Relaxed point defects in AgLa3SnS7 (P63)

Each is one defect in a periodic cell, named by the atoms that it adds and removes. Nearby atoms may have rearranged, and its site needn't be the most stable one. Unless it was free, the lattice is the bulk crystal's, which may come from another functional.

One interstitial H atom (Ag4HLa12S28Sn4, charge -1), relaxed in r2SCAN:
49
Lattice="10.485 0 0 5.2425 9.0803 0 0 0 12.1024" pbc="T T T"
Ag 10.489 0.044 0.06
S 1.983 1.468 0.222
S 8.224 0.901 0.343
S 5.618 6.705 0.263
La 8.321 7.885 0.447
La 13.184 7.018 0.464
La 10.055 3.295 0.669
Sn 5.329 3.026 0.928
S 10.488 6.177 1.62
S 4.895 0.891 1.941
S 3.697 4.477 1.911
H 11.729 3.525 2.012
S 7.323 3.824 1.986
Ag 15.699 9.053 3.132
La 2.436 2.236 3.309
S 7.495 8.198 3.296
S 13.778 7.537 3.352
La 7.338 1.141 3.533
S 9.927 2.325 3.534
La 5.796 5.839 3.491
Sn 10.486 6.081 3.965
S 5.197 3.037 4.628
S 12.165 4.694 4.973
S 8.449 5.297 4.973
S 10.807 8.222 5.019
Ag 10.468 0.014 6.146
S 1.905 1.533 6.335
S 8.178 0.864 6.436
S 5.589 6.676 6.356
La 9.946 3.229 6.49
La 13.151 6.994 6.536
La 8.304 7.94 6.491
Sn 5.223 3.017 6.976
S 10.482 6.052 7.67
S 4.91 0.869 8.019
S 7.266 3.82 7.974
S 3.54 4.395 8.019
Ag 5.252 9.071 9.143
S 10.144 2.405 9.348
S 7.518 8.156 9.342
S 13.817 7.562 9.392
La 2.561 2.072 9.532
La 5.781 5.828 9.534
La 7.435 1.204 9.553
Sn 10.497 6.028 10.029
S 5.273 3.024 10.675
S 8.471 5.235 11.04
S 10.827 8.205 11.021
S 12.208 4.687 11.061

One interstitial H atom (Ag4HLa12S28Sn4, atomic moments summing to 0.7 μB), loosely relaxed in r2SCAN:
49
Lattice="10.485 0 0 5.2425 9.0803 0 0 0 12.1024" pbc="T T T"
Ag 15.7 9.07 0.108
S 8.198 0.928 0.32
S 1.926 1.463 0.342
S 5.529 6.646 0.328
La 13.07 7.025 0.406
La 10.001 3.252 0.465
La 8.29 7.805 0.487
Sn 5.208 2.979 0.991
S 10.456 6.006 1.446
S 3.463 4.341 1.95
S 4.912 0.818 2.017
S 7.245 3.853 1.994
Ag 15.684 9.064 3.12
S 13.696 7.572 3.306
S 10.14 2.403 3.378
S 7.446 8.084 3.368
La 2.572 2.043 3.543
La 5.541 5.839 3.487
La 7.381 1.205 3.573
H 8.224 4.779 3.782
Sn 10.808 6.183 3.891
S 5.245 3.045 4.655
S 8.607 5.214 5.007
S 12.345 4.619 5.101
S 10.823 8.347 5.149
Ag 5.255 9.031 6.138
S 5.565 6.621 6.347
S 8.269 0.917 6.411
S 1.946 1.454 6.393
La 8.321 7.908 6.529
La 10.09 3.187 6.562
La 13.132 7.003 6.618
Sn 5.232 3.033 7.017
S 10.429 6.019 7.644
S 7.272 3.826 8.015
S 4.914 0.878 8.054
S 3.534 4.362 8.092
Ag 5.23 9.047 9.175
S 10.158 2.386 9.414
S 13.776 7.565 9.426
S 7.49 8.131 9.392
La 7.411 1.215 9.56
La 2.59 2.029 9.607
La 5.742 5.797 9.576
Sn 10.424 6.038 10.016
S 5.251 2.996 10.741
S 12.176 4.68 10.978
S 8.398 5.198 11.008
S 10.75 8.226 10.992
